Relaxed surfaces of LiNb7O12 (P21/c)

Miller indices refer to the conventional cell with roughly a = 10.9 Å, b = 9.6 Å, c = 10.4 Å, beta = 104.8°. A slab's termination, or an adsorbate's site, needn't be the most stable one. Unless it was free, the lattice is the bulk crystal's, which may come from another functional.

A (010) slab (4 Li, 28 Nb and 48 O atoms), relaxed in RPBE with the first 30 atoms held:
80
Lattice="10.3409 0 0 -2.6612 10.4739 0 0 0 24.4251" pbc="T T F"
Li 3.32 6.089 10.526
Nb 6.818 0.025 10.823
Nb 1.822 3.009 10.974
Nb -0.689 4.287 10.995
Nb 6.847 6.04 10.95
Nb -0.964 7.573 10.95
Nb 6.869 8.84 11.001
Nb 9.594 1.462 11.083
O 8.656 5.964 12.045
O 5.86 10.413 12.007
O 0.953 1.383 12.179
O 6.124 1.383 12.246
O 8.717 2.901 12.171
O 0.971 4.422 12.171
O 0.85 7.445 12.246
O 6.02 7.445 12.179
O -1.748 8.989 12.176
O 3.423 8.989 12.249
O 3.546 2.901 12.254
O 6.141 4.422 12.254
O 3.486 5.964 12.38
O 0.689 10.413 12.418
Nb 4.423 1.462 13.342
Nb 4.481 4.287 13.431
Nb 1.698 8.84 13.424
Nb 6.992 3.009 13.451
Nb 1.677 6.04 13.475
Nb 4.206 7.573 13.475
Nb 1.648 0.025 13.602
Li 8.49 6.089 13.899
O 9.532 1.525 7.475
O 1.729 3.032 7.458
O -0.946 4.424 7.491
O 6.769 6.095 7.467
O -1.038 7.494 7.501
O 6.869 8.804 7.613
O -0.396 10.443 7.598
Nb 8.445 5.963 8.253
Nb -1.834 9.069 8.373
Nb 0.882 1.631 8.497
Nb 8.769 2.816 8.674
Nb 0.876 4.326 8.673
Nb 5.887 7.419 8.802
Nb 0.818 10.467 9.127
Li 4.375 4.271 9.237
O 2.678 10.452 9.462
O 2.609 4.471 9.749
O -0.125 5.95 9.733
O 5.037 5.942 9.749
O 7.747 1.396 9.831
O 2.783 1.539 9.839
O 7.804 4.505 9.761
O 0.036 8.955 9.84
O -2.559 10.44 9.767
O 4.998 8.944 9.881
O -0.173 8.944 14.544
O 2.577 1.396 14.594
O 7.954 1.539 14.587
O 5.206 8.955 14.585
O 2.634 4.505 14.664
O 7.779 4.471 14.676
O -0.133 5.942 14.676
O 5.046 5.95 14.692
O 2.611 10.44 14.658
O -2.492 10.452 14.963
Li -0.796 4.271 15.189
Nb 5.988 10.467 15.298
Nb 0.717 7.419 15.623
Nb 3.599 2.816 15.751
Nb 6.046 4.326 15.752
Nb 6.053 1.631 15.928
Nb 3.336 9.069 16.052
Nb 3.275 5.963 16.172
O 1.698 8.804 16.812
O 4.774 10.443 16.827
O 4.224 4.424 16.934
O 4.132 7.494 16.924
O 4.362 1.525 16.95
O 6.899 3.032 16.967
O 1.599 6.095 16.958

A (010) slab with O added as an adsorbate (4 Li, 28 Nb and 49 O atoms, net moment 0.1 μB), relaxed in RPBE with the first 54 atoms held:
81
Lattice="10.3409 0 0 -2.6612 10.4739 0 0 0 24.4251" pbc="T T F"
O 9.532 1.525 6.225
O 1.729 3.032 6.208
O -0.947 4.424 6.241
O 6.769 6.095 6.216
O -1.038 7.494 6.251
O -0.396 10.443 6.348
O 6.869 8.804 6.364
Nb 8.445 5.963 7.003
Nb -1.834 9.069 7.123
Nb 0.882 1.631 7.247
Nb 8.769 2.816 7.424
Nb 0.876 4.326 7.423
Nb 5.887 7.419 7.552
Nb 0.818 10.467 7.877
Li 4.374 4.271 7.986
O 2.678 10.452 8.212
O 2.608 4.471 8.499
O 7.804 4.505 8.511
O -0.124 5.95 8.483
O 5.037 5.941 8.498
O -2.559 10.44 8.517
O 7.747 1.395 8.581
O 2.783 1.539 8.588
O 4.998 8.944 8.632
O 0.036 8.955 8.59
Li 3.32 6.089 9.276
Nb 6.818 0.025 9.573
Nb 1.822 3.009 9.724
Nb -0.689 4.287 9.745
Nb 6.847 6.04 9.7
Nb -0.964 7.573 9.7
Nb 9.594 1.462 9.833
Nb 6.869 8.84 9.751
O 8.656 5.964 10.795
O 5.86 10.413 10.757
O 0.953 1.383 10.929
O 8.717 2.901 10.921
O 0.971 4.422 10.921
O 6.02 7.445 10.929
O -1.748 8.989 10.926
O 6.124 1.383 10.996
O 3.546 2.901 11.004
O 6.141 4.422 11.004
O 0.85 7.445 10.996
O 3.423 8.989 10.999
O 3.486 5.964 11.13
O 0.689 10.413 11.168
Nb 4.423 1.462 12.092
Nb 6.992 3.009 12.201
Nb 4.481 4.287 12.181
Nb 1.677 6.04 12.225
Nb 4.206 7.573 12.225
Nb 1.698 8.84 12.174
Nb 1.648 0.025 12.352
Li 8.596 5.884 12.64
O 2.556 1.398 13.335
O 7.886 1.531 13.306
O -0.139 8.962 13.309
O 2.637 4.544 13.427
O 2.591 10.421 13.405
O 7.783 4.421 13.481
O -0.058 5.939 13.457
O 4.983 5.927 13.46
O 4.904 8.773 13.516
O -2.616 10.362 13.485
Li -0.856 3.999 14.404
Nb 0.766 7.462 14.395
Nb 9.006 0.719 14.542
Nb 3.562 2.802 14.509
Nb 6.033 4.303 14.515
Nb 6.017 1.62 14.606
Nb 3.461 9.091 14.893
Nb 3.261 5.933 15.012
O -0.525 2.138 15.208
O 7.384 0.053 15.614
O 1.744 8.801 15.573
O 4.323 1.506 15.67
O 6.839 3.006 15.722
O 4.197 4.389 15.715
O 1.583 6.075 15.747
O 4.091 7.464 15.776

A (010) slab with O added as an adsorbate (4 Li, 28 Nb and 49 O atoms), relaxed in RPBE with the first 54 atoms held:
81
Lattice="10.3409 0 0 -2.6612 10.4739 0 0 0 24.4251" pbc="T T F"
O 9.532 1.525 6.225
O 1.729 3.032 6.208
O -0.947 4.424 6.241
O 6.769 6.095 6.216
O -1.038 7.494 6.251
O -0.396 10.443 6.348
O 6.869 8.804 6.364
Nb 8.445 5.963 7.003
Nb -1.834 9.069 7.123
Nb 0.882 1.631 7.247
Nb 8.769 2.816 7.424
Nb 0.876 4.326 7.423
Nb 5.887 7.419 7.552
Nb 0.818 10.467 7.877
Li 4.374 4.271 7.986
O 2.678 10.452 8.212
O 2.608 4.471 8.499
O 7.804 4.505 8.511
O -0.124 5.95 8.483
O 5.037 5.941 8.498
O -2.559 10.44 8.517
O 7.747 1.395 8.581
O 2.783 1.539 8.588
O 4.998 8.944 8.632
O 0.036 8.955 8.59
Li 3.32 6.089 9.276
Nb 6.818 0.025 9.573
Nb 1.822 3.009 9.724
Nb -0.689 4.287 9.745
Nb 6.847 6.04 9.7
Nb -0.964 7.573 9.7
Nb 9.594 1.462 9.833
Nb 6.869 8.84 9.751
O 8.656 5.964 10.795
O 5.86 10.413 10.757
O 0.953 1.383 10.929
O 8.717 2.901 10.921
O 0.971 4.422 10.921
O 6.02 7.445 10.929
O -1.748 8.989 10.926
O 6.124 1.383 10.996
O 3.546 2.901 11.004
O 6.141 4.422 11.004
O 0.85 7.445 10.996
O 3.423 8.989 10.999
O 3.486 5.964 11.13
O 0.689 10.413 11.168
Nb 4.423 1.462 12.092
Nb 6.992 3.009 12.201
Nb 4.481 4.287 12.181
Nb 1.677 6.04 12.225
Nb 4.206 7.573 12.225
Nb 1.698 8.84 12.174
Nb 1.648 0.025 12.352
Li 8.486 6.002 12.629
O 2.538 1.401 13.338
O 7.834 1.389 13.279
O 5.305 8.79 13.348
O -0.176 8.961 13.325
O 2.56 10.331 13.34
O 2.646 4.511 13.423
O 7.813 4.408 13.473
O 5.046 5.912 13.484
O -0.115 6.006 13.494
O -2.598 10.473 13.664
Li -0.777 4.368 14.126
Nb 5.902 10.357 14.055
Nb 0.762 7.499 14.412
Nb 3.587 2.751 14.503
Nb 6.067 4.2 14.534
Nb 5.958 1.447 14.571
Nb 3.322 5.912 14.952
O 4.305 1.411 15.678
O 6.861 2.845 15.66
O 4.235 4.351 15.685
O 1.638 5.991 15.672
O 1.636 8.719 15.745
O 4.764 10.333 15.671
O 4.172 7.345 15.938
Nb 3.381 9.032 16.432
O 3.333 9.157 18.145

A (010) slab (4 Li, 28 Nb and 48 O atoms), relaxed in RPBE with the first 54 atoms held:
80
Lattice="10.3409 0 0 -2.6612 10.4739 0 0 0 24.4251" pbc="T T F"
O 9.532 1.525 6.225
O 1.729 3.032 6.208
O -0.947 4.424 6.241
O 6.769 6.095 6.216
O -1.038 7.494 6.251
O -0.396 10.443 6.348
O 6.869 8.804 6.364
Nb 8.445 5.963 7.003
Nb -1.834 9.069 7.123
Nb 0.882 1.631 7.247
Nb 8.769 2.816 7.424
Nb 0.876 4.326 7.423
Nb 5.887 7.419 7.552
Nb 0.818 10.467 7.877
Li 4.374 4.271 7.986
O 2.678 10.452 8.212
O 2.608 4.471 8.499
O 7.804 4.505 8.511
O -0.124 5.95 8.483
O 5.037 5.941 8.498
O -2.559 10.44 8.517
O 7.747 1.395 8.581
O 2.783 1.539 8.588
O 4.998 8.944 8.632
O 0.036 8.955 8.59
Li 3.32 6.089 9.276
Nb 6.818 0.025 9.573
Nb 1.822 3.009 9.724
Nb -0.689 4.287 9.745
Nb 6.847 6.04 9.7
Nb -0.964 7.573 9.7
Nb 9.594 1.462 9.833
Nb 6.869 8.84 9.751
O 8.656 5.964 10.795
O 5.86 10.413 10.757
O 0.953 1.383 10.929
O 8.717 2.901 10.921
O 0.971 4.422 10.921
O 6.02 7.445 10.929
O -1.748 8.989 10.926
O 6.124 1.383 10.996
O 3.546 2.901 11.004
O 6.141 4.422 11.004
O 0.85 7.445 10.996
O 3.423 8.989 10.999
O 3.486 5.964 11.13
O 0.689 10.413 11.168
Nb 4.423 1.462 12.092
Nb 6.992 3.009 12.201
Nb 4.481 4.287 12.181
Nb 1.677 6.04 12.225
Nb 4.206 7.573 12.225
Nb 1.698 8.84 12.174
Nb 1.648 0.025 12.352
Li 8.426 6.037 12.606
O 2.573 1.397 13.343
O 7.946 1.536 13.341
O -0.173 8.95 13.291
O 5.193 8.956 13.341
O 2.627 4.5 13.403
O 7.773 4.456 13.435
O 5.056 5.945 13.436
O -0.158 5.954 13.41
O 2.608 10.436 13.411
O -2.497 10.451 13.711
Li -0.809 4.295 13.977
Nb 5.985 10.468 14.051
Nb 0.689 7.405 14.38
Nb 3.59 2.816 14.501
Nb 6.027 4.324 14.508
Nb 6.04 1.627 14.685
Nb 3.342 9.064 14.806
Nb 3.247 5.969 14.895
O 1.686 8.792 15.533
O 4.773 10.438 15.583
O 4.349 1.526 15.705
O 6.885 3.031 15.722
O 4.204 4.431 15.674
O 1.573 6.079 15.708
O 4.116 7.487 15.675

A (010) slab with CO added as an adsorbate (1 C, 4 Li, 28 Nb and 49 O atoms), relaxed in RPBE with the first 54 atoms held:
82
Lattice="10.3409 0 0 -2.6612 10.4739 0 0 0 24.4251" pbc="T T F"
O 9.532 1.525 6.225
O 1.729 3.032 6.208
O -0.947 4.424 6.241
O 6.769 6.095 6.216
O -1.038 7.494 6.251
O -0.396 10.443 6.348
O 6.869 8.804 6.364
Nb 8.445 5.963 7.003
Nb -1.834 9.069 7.123
Nb 0.882 1.631 7.247
Nb 8.769 2.816 7.424
Nb 0.876 4.326 7.423
Nb 5.887 7.419 7.552
Nb 0.818 10.467 7.877
Li 4.374 4.271 7.986
O 2.678 10.452 8.212
O 2.608 4.471 8.499
O 7.804 4.505 8.511
O -0.124 5.95 8.483
O 5.037 5.941 8.498
O -2.559 10.44 8.517
O 7.747 1.395 8.581
O 2.783 1.539 8.588
O 4.998 8.944 8.632
O 0.036 8.955 8.59
Li 3.32 6.089 9.276
Nb 6.818 0.025 9.573
Nb 1.822 3.009 9.724
Nb -0.689 4.287 9.745
Nb 6.847 6.04 9.7
Nb -0.964 7.573 9.7
Nb 9.594 1.462 9.833
Nb 6.869 8.84 9.751
O 8.656 5.964 10.795
O 5.86 10.413 10.757
O 0.953 1.383 10.929
O 8.717 2.901 10.921
O 0.971 4.422 10.921
O 6.02 7.445 10.929
O -1.748 8.989 10.926
O 6.124 1.383 10.996
O 3.546 2.901 11.004
O 6.141 4.422 11.004
O 0.85 7.445 10.996
O 3.423 8.989 10.999
O 3.486 5.964 11.13
O 0.689 10.413 11.168
Nb 4.423 1.462 12.092
Nb 6.992 3.009 12.201
Nb 4.481 4.287 12.181
Nb 1.677 6.04 12.225
Nb 4.206 7.573 12.225
Nb 1.698 8.84 12.174
Nb 1.648 0.025 12.352
Li 8.401 6.047 12.604
O 2.56 1.4 13.346
O -0.191 8.945 13.297
O 7.897 1.513 13.419
O 2.615 4.503 13.403
O 7.764 4.457 13.442
O -0.171 5.938 13.372
O 5.029 5.962 13.45
O 2.559 10.43 13.416
O 5.134 8.946 13.458
O -2.606 10.46 13.486
Li -0.784 4.239 13.839
Nb 5.969 10.451 14.193
Nb 0.654 7.388 14.361
Nb 3.567 2.824 14.5
Nb 6.021 4.34 14.513
Nb 6 1.646 14.667
Nb 3.242 9.071 14.84
Nb 3.221 5.954 14.922
O 7.12 0.019 15.634
O 1.593 8.778 15.572
O 4.302 1.526 15.697
O 6.83 3.045 15.741
O 4.184 4.43 15.688
O 1.534 6.062 15.696
O 4.038 7.491 15.695
C 6.979 10.244 16.265
O 7.345 10.223 17.349

A (010) slab (4 Li, 28 Nb and 48 O atoms, net moment 4 μB), relaxed in r2SCAN with the first 30 atoms held:
80
Lattice="10.2169 0 0 -2.5917 10.3784 0 0 0 24.3298" pbc="T T F"
Li 3.287 6.043 10.48
Nb 6.721 0.027 10.83
Nb 1.813 2.964 10.947
Nb 6.771 5.956 10.948
Nb -0.916 7.505 10.937
Nb 9.473 1.459 11.038
Nb -0.655 4.237 10.969
Nb 6.842 8.751 10.971
O 8.584 5.887 12.014
O 5.838 10.304 11.969
O 0.969 1.358 12.146
O 8.619 2.872 12.135
O 5.98 7.368 12.148
O 6.077 1.358 12.184
O 3.51 2.872 12.194
O 0.985 4.36 12.152
O 6.093 4.36 12.177
O 0.872 7.368 12.182
O -1.682 8.915 12.17
O 3.426 8.915 12.16
O 3.476 5.887 12.316
O 0.73 10.304 12.361
Nb 4.364 1.459 13.292
Nb 6.922 2.964 13.383
Nb 4.453 4.237 13.361
Nb 1.662 5.956 13.382
Nb 4.192 7.505 13.393
Nb 1.733 8.751 13.358
Nb 1.613 0.027 13.5
Li 8.396 6.043 13.85
O 9.44 1.494 7.504
O 1.743 3.006 7.481
O -0.927 4.412 7.536
O 6.668 6.008 7.475
O -1.025 7.459 7.524
O 6.7 8.806 7.507
O -0.369 10.35 7.633
Nb 8.337 5.957 8.307
Nb -1.905 8.998 8.31
Nb 0.901 1.623 8.515
Nb 8.681 2.799 8.669
Nb 0.886 4.297 8.67
Nb 5.852 7.377 8.727
Nb 0.834 10.335 9.133
Li 4.361 4.28 9.201
O 2.686 10.318 9.476
O -0.119 5.91 9.741
O 7.669 1.387 9.835
O 2.605 4.436 9.751
O 7.74 4.469 9.776
O 5.052 5.89 9.8
O 0.059 8.841 9.827
O -2.491 10.331 9.757
O 2.747 1.489 9.85
O 5.035 8.893 9.87
O 2.56 1.387 14.496
O 7.863 1.493 14.486
O -0.053 5.879 14.521
O 5.164 8.843 14.505
O -0.074 8.889 14.458
O 7.718 4.429 14.573
O 2.633 4.466 14.554
O 4.991 5.91 14.589
O 2.615 10.329 14.571
O -2.421 10.317 14.853
Li -0.713 4.214 14.985
Nb 5.944 10.335 15.202
Nb 0.739 7.367 15.602
Nb 3.575 2.801 15.661
Nb 6 4.296 15.662
Nb 6.01 1.62 15.813
Nb 3.23 5.957 16.019
Nb 3.203 8.996 16.017
O 4.737 10.348 16.699
O 4.333 1.491 16.824
O 6.847 3.004 16.849
O 4.184 4.412 16.792
O 4.08 7.46 16.809
O 1.588 8.801 16.815
O 1.561 6.011 16.852

A (010) slab (4 Li, 28 Nb and 48 O atoms, net moment 4 μB), relaxed in r2SCAN with the first 30 atoms held:
80
Lattice="10.2169 0 0 -2.5917 10.3784 0 0 0 24.3298" pbc="T T F"
Li 3.287 6.043 9.231
Nb 6.721 0.027 9.581
Nb 1.813 2.964 9.698
Nb -0.655 4.237 9.72
Nb 6.771 5.956 9.699
Nb -0.916 7.505 9.688
Nb 6.842 8.751 9.722
Nb 9.473 1.459 9.789
O 5.838 10.304 10.72
O 8.584 5.887 10.765
O 0.969 1.358 10.897
O 6.077 1.358 10.935
O 3.51 2.872 10.945
O 8.619 2.872 10.887
O 0.985 4.36 10.904
O 6.093 4.36 10.928
O 0.872 7.368 10.933
O 5.98 7.368 10.899
O -1.682 8.915 10.921
O 3.426 8.915 10.911
O 3.476 5.887 11.067
O 0.73 10.304 11.112
Nb 4.364 1.459 12.043
Nb 6.922 2.964 12.134
Nb 4.453 4.237 12.112
Nb 1.662 5.956 12.133
Nb 4.192 7.505 12.144
Nb 1.733 8.751 12.109
Nb 1.613 0.027 12.251
Li 8.396 6.043 12.601
O 1.742 3.005 6.233
O 6.673 6.013 6.228
O 9.441 1.491 6.256
O -0.923 4.411 6.289
O -1.028 7.461 6.275
O 6.7 8.8 6.268
O -0.37 10.348 6.384
Nb 8.341 5.955 7.059
Nb -1.902 8.997 7.067
Nb 0.9 1.62 7.267
Nb 8.683 2.799 7.421
Nb 0.893 4.295 7.418
Nb 5.848 7.371 7.477
Nb 0.836 10.336 7.883
Li 4.389 4.221 8.083
O 2.688 10.316 8.227
O 2.608 4.43 8.509
O 7.742 4.466 8.524
O -0.119 5.91 8.491
O -2.492 10.33 8.51
O 7.668 1.387 8.586
O 2.755 1.496 8.595
O 5.058 5.879 8.557
O 0.056 8.844 8.58
O 5.035 8.89 8.621
O 2.559 1.387 13.246
O 7.863 1.496 13.237
O -0.074 8.889 13.21
O 7.719 4.429 13.322
O 2.634 4.466 13.308
O -0.05 5.878 13.273
O 4.991 5.909 13.341
O 5.163 8.844 13.252
O 2.616 10.33 13.322
O -2.42 10.314 13.604
Li -0.711 4.211 13.721
Nb 5.944 10.336 13.949
Nb 3.575 2.799 14.412
Nb 6.003 4.295 14.413
Nb 0.739 7.371 14.354
Nb 6.009 1.62 14.565
Nb 3.233 5.954 14.773
Nb 3.208 8.996 14.764
O 4.738 10.348 15.448
O 4.187 4.41 15.543
O 4.333 1.491 15.577
O 6.851 3.005 15.599
O 1.565 6.013 15.603
O 4.08 7.461 15.557
O 1.591 8.799 15.562

A (010) slab (4 Li, 28 Nb and 48 O atoms, net moment 2 μB), relaxed in r2SCAN with the first 25 atoms held:
80
Lattice="10.2169 0 0 -2.5917 10.3784 0 0 0 24.3298" pbc="T T F"
O 1.742 3.005 6.232
O 6.673 6.013 6.227
O 9.441 1.491 6.255
O -0.923 4.411 6.288
O -1.028 7.461 6.274
O 6.7 8.8 6.267
O -0.37 10.348 6.384
Nb 8.341 5.955 7.059
Nb -1.902 8.997 7.067
Nb 0.9 1.62 7.266
Nb 8.683 2.799 7.42
Nb 0.893 4.295 7.418
Nb 5.848 7.371 7.477
Nb 0.836 10.336 7.883
Li 4.389 4.221 8.082
O 2.688 10.316 8.227
O 2.608 4.43 8.509
O 7.742 4.466 8.524
O -0.119 5.91 8.49
O -2.492 10.33 8.509
O 7.668 1.387 8.585
O 2.755 1.496 8.594
O 5.058 5.879 8.556
O 0.056 8.844 8.579
O 5.035 8.89 8.621
Li 3.265 6.022 9.219
Nb 4.153 10.375 9.569
Nb 1.733 2.982 9.736
Nb -0.693 4.253 9.747
Nb 6.767 5.964 9.658
Nb -0.878 7.418 9.716
Nb 9.528 1.478 9.759
Nb 6.857 8.754 9.757
O 6.062 1.399 10.773
O 8.575 2.899 10.805
O 5.89 4.477 10.828
O 8.54 5.907 10.763
O 3.41 8.872 10.812
O 0.966 1.37 10.93
O 0.912 4.392 10.944
O 5.934 7.359 10.861
O -1.657 8.888 10.901
O 0.824 10.315 10.907
O 3.437 2.865 10.963
O 3.314 5.853 11.014
O 0.802 7.357 11
O 5.844 10.303 11.022
Nb 4.468 1.497 12.046
Nb 6.789 3.069 11.987
Nb 1.853 0.006 12.107
Nb 4.311 4.248 12.066
Nb 4.08 7.349 12.092
Nb 1.782 8.787 12.078
Nb 1.645 5.94 12.269
Li 8.347 6.166 12.578
O 7.956 1.768 13.072
O 5.216 8.624 13.149
Nb 5.976 10.368 13.112
O 2.689 1.333 13.239
O 7.59 4.566 13.152
O -0.031 8.907 13.218
O 2.756 10.33 13.217
O 4.892 5.879 13.333
O -2.444 10.329 13.295
O 2.565 4.43 13.411
O -0.165 5.95 13.417
Li -0.893 4.186 13.661
Nb 5.998 4.341 14.333
Nb 0.761 7.403 14.337
Nb 6.169 1.682 14.413
Nb 3.646 2.716 14.436
Nb 3.557 8.962 14.583
O 7.543 0.009 14.878
Nb 3.252 5.873 14.871
O 1.877 8.783 15.312
O 4.541 1.461 15.527
O 6.951 3.088 15.474
O 4.182 7.395 15.512
O 4.225 4.353 15.571
O 1.619 6.12 15.677

A (010) slab with H added as an adsorbate (1 H, 4 Li, 28 Nb and 48 O atoms, net moment 1 μB), relaxed in r2SCAN with the first 25 atoms held:
81
Lattice="10.2169 0 0 -2.5917 10.3784 0 0 0 24.3298" pbc="T T F"
O 1.742 3.005 6.232
O 6.673 6.013 6.227
O 9.441 1.491 6.255
O -0.923 4.411 6.288
O -1.028 7.461 6.274
O 6.7 8.8 6.267
O -0.37 10.348 6.384
Nb 8.341 5.955 7.059
Nb -1.902 8.997 7.067
Nb 0.9 1.62 7.266
Nb 8.683 2.799 7.42
Nb 0.893 4.295 7.418
Nb 5.848 7.371 7.477
Nb 0.836 10.336 7.883
Li 4.389 4.221 8.082
O 2.688 10.316 8.227
O 2.608 4.43 8.509
O 7.742 4.466 8.524
O -0.119 5.91 8.49
O -2.492 10.33 8.509
O 7.668 1.387 8.585
O 2.755 1.496 8.594
O 5.058 5.879 8.556
O 0.056 8.844 8.579
O 5.035 8.89 8.621
Li 3.267 6.024 9.2
Nb 6.765 0.008 9.607
Nb 6.779 5.951 9.64
Nb 1.734 2.984 9.73
Nb -0.689 4.26 9.74
Nb -0.889 7.434 9.725
Nb 6.862 8.762 9.735
Nb 9.515 1.487 9.758
O 5.992 1.381 10.773
O 8.585 2.917 10.829
O 5.871 4.483 10.819
O 8.545 5.908 10.766
O 5.945 7.338 10.813
O -1.672 8.897 10.914
O 3.378 8.883 10.87
O 0.947 1.372 10.964
O 3.426 2.865 10.981
O 0.905 4.38 10.957
O 3.326 5.844 11.001
O 0.786 7.359 10.988
O 5.823 10.297 10.969
O 0.763 10.274 11.09
Nb 6.782 3.098 11.992
Nb 4.165 7.368 11.99
Nb 4.437 1.53 12.076
Nb 4.305 4.252 12.094
Nb 1.752 0.059 12.195
Nb 1.646 5.958 12.235
Nb 1.734 8.704 12.196
Li 8.357 6.209 12.587
O 7.855 1.688 13.001
O 5.391 8.519 13.031
O 7.606 4.587 13.135
Li -0.798 4.12 13.227
O -0.1 8.87 13.231
O 2.653 10.293 13.223
Nb 5.879 10.257 13.25
O 2.668 1.368 13.307
O 4.943 5.938 13.308
O 2.619 4.433 13.396
O -0.096 5.888 13.36
O -2.499 10.345 13.374
Nb 6.277 1.746 14.388
Nb 6.003 4.401 14.355
Nb 0.659 7.395 14.405
Nb 3.697 2.797 14.473
Nb 3.268 6.212 14.57
O 4.789 10.334 14.865
Nb 2.698 9.414 15.031
O 4.669 1.097 15.425
O 6.966 3.126 15.498
O 4.213 4.507 15.47
O 3.741 7.831 15.475
O 1.53 5.985 15.725
O 1.145 8.786 15.806
H 1.538 5.962 16.685

A (010) slab with H added as an adsorbate (1 H, 4 Li, 28 Nb and 48 O atoms, net moment 1 μB), relaxed in r2SCAN with the first 25 atoms held:
81
Lattice="10.2169 0 0 -2.5917 10.3784 0 0 0 24.3298" pbc="T T F"
O 1.742 3.005 6.232
O 6.673 6.013 6.227
O 9.441 1.491 6.255
O -0.923 4.411 6.288
O -1.028 7.461 6.274
O 6.7 8.8 6.267
O -0.37 10.348 6.384
Nb 8.341 5.955 7.059
Nb -1.902 8.997 7.067
Nb 0.9 1.62 7.266
Nb 8.683 2.799 7.42
Nb 0.893 4.295 7.418
Nb 5.848 7.371 7.477
Nb 0.836 10.336 7.883
Li 4.389 4.221 8.082
O 2.688 10.316 8.227
O 2.608 4.43 8.509
O 7.742 4.466 8.524
O -0.119 5.91 8.49
O -2.492 10.33 8.509
O 7.668 1.387 8.585
O 2.755 1.496 8.594
O 5.058 5.879 8.556
O 0.056 8.844 8.579
O 5.035 8.89 8.621
Li 3.27 6.021 9.212
Nb 6.773 0.005 9.611
Nb 6.776 5.952 9.641
Nb 1.729 2.977 9.738
Nb -0.692 4.259 9.727
Nb -0.885 7.429 9.718
Nb 6.859 8.764 9.727
Nb 9.521 1.488 9.76
O 5.984 1.384 10.775
O 5.858 4.484 10.811
O 8.546 5.904 10.765
O 5.955 7.343 10.822
O 8.608 2.926 10.856
O -1.675 8.9 10.917
O 3.378 8.884 10.878
O 5.821 10.297 10.945
O 0.951 1.368 10.956
O 3.416 2.879 10.995
O 0.88 4.361 10.98
O 3.336 5.858 11.017
O 0.792 7.375 10.971
O 0.764 10.271 11.1
Nb 6.765 3.084 11.96
Nb 4.183 7.387 12.008
Nb 4.425 1.53 12.076
Nb 4.298 4.266 12.111
Nb 1.639 5.973 12.22
Nb 1.739 8.689 12.21
Nb -0.844 10.373 12.2
Li 8.364 6.231 12.591
Li -0.723 4.096 12.838
O 7.815 1.672 12.984
O 7.625 4.568 13.095
O 5.393 8.541 13.059
O -0.121 8.87 13.23
O 2.688 1.364 13.296
O -0.105 5.878 13.298
O 4.926 5.944 13.334
O 2.633 10.297 13.263
Nb 5.871 10.276 13.317
O 2.64 4.457 13.441
O -2.5 10.373 13.385
Nb 6.057 4.426 14.281
Nb 6.247 1.762 14.385
Nb 3.658 2.75 14.436
Nb 0.663 7.291 14.478
Nb 3.135 6.327 14.571
O 7.403 0.02 14.917
Nb 2.657 9.421 15.082
O 4.638 1.177 15.456
O 6.914 3.157 15.499
O 3.744 7.93 15.518
O 4.233 4.535 15.612
O 1.541 6.04 15.66
O 1.073 8.857 15.777
H 4.249 4.515 16.575

A (010) slab with H added as an adsorbate (1 H, 4 Li, 28 Nb and 48 O atoms, net moment 1 μB), relaxed in r2SCAN with the first 25 atoms held:
81
Lattice="10.2169 0 0 -2.5917 10.3784 0 0 0 24.3298" pbc="T T F"
O 1.742 3.005 6.232
O 6.673 6.013 6.227
O 9.441 1.491 6.255
O -0.923 4.411 6.288
O -1.028 7.461 6.274
O 6.7 8.8 6.267
O -0.37 10.348 6.384
Nb 8.341 5.955 7.059
Nb -1.902 8.997 7.067
Nb 0.9 1.62 7.266
Nb 8.683 2.799 7.42
Nb 0.893 4.295 7.418
Nb 5.848 7.371 7.477
Nb 0.836 10.336 7.883
Li 4.389 4.221 8.082
O 2.688 10.316 8.227
O 2.608 4.43 8.509
O 7.742 4.466 8.524
O -0.119 5.91 8.49
O -2.492 10.33 8.509
O 7.668 1.387 8.585
O 2.755 1.496 8.594
O 5.058 5.879 8.556
O 0.056 8.844 8.579
O 5.035 8.89 8.621
Li 3.26 6.014 9.213
Nb 6.764 0.015 9.614
Nb 6.812 5.977 9.605
Nb 1.734 2.985 9.732
Nb -0.953 7.434 9.698
Nb 6.861 8.796 9.722
Nb 9.512 1.493 9.765
Nb -0.69 4.271 9.752
O 5.997 1.381 10.775
O 8.572 2.92 10.811
O 5.912 4.495 10.836
O 8.544 5.912 10.789
O 5.946 7.352 10.781
O 0.917 4.392 10.94
O -1.694 8.903 10.932
O 3.377 8.882 10.861
O 0.95 1.374 10.959
O 3.438 2.875 10.971
O 3.329 5.845 11.005
O 0.757 7.345 10.997
O 5.823 10.315 10.987
O 0.762 10.274 11.086
Nb 6.795 3.115 12.005
Nb 4.175 7.373 11.978
Nb 4.44 1.535 12.073
Nb 4.318 4.259 12.091
Nb 1.749 0.045 12.189
Nb 1.634 5.957 12.229
Nb 1.724 8.694 12.181
Li 8.391 6.176 12.59
O 7.874 1.706 13.018
O 5.39 8.525 13.02
O 7.607 4.593 13.175
O -0.099 8.872 13.236
O 2.649 10.291 13.213
Nb 5.888 10.266 13.244
O 2.672 1.369 13.292
O 4.939 5.943 13.309
O 2.621 4.436 13.388
O -0.086 5.871 13.396
O -2.495 10.357 13.389
Li -0.853 4.154 13.569
Nb 6.275 1.747 14.387
Nb 5.985 4.403 14.37
Nb 0.662 7.402 14.413
Nb 3.69 2.797 14.465
Nb 3.26 6.212 14.57
O 4.784 10.333 14.855
Nb 2.697 9.418 15.02
O 4.663 1.092 15.419
O 6.969 3.127 15.5
O 4.196 4.506 15.476
O 3.744 7.83 15.46
O 1.527 5.98 15.735
O 1.152 8.786 15.813
H 1.557 5.986 16.695
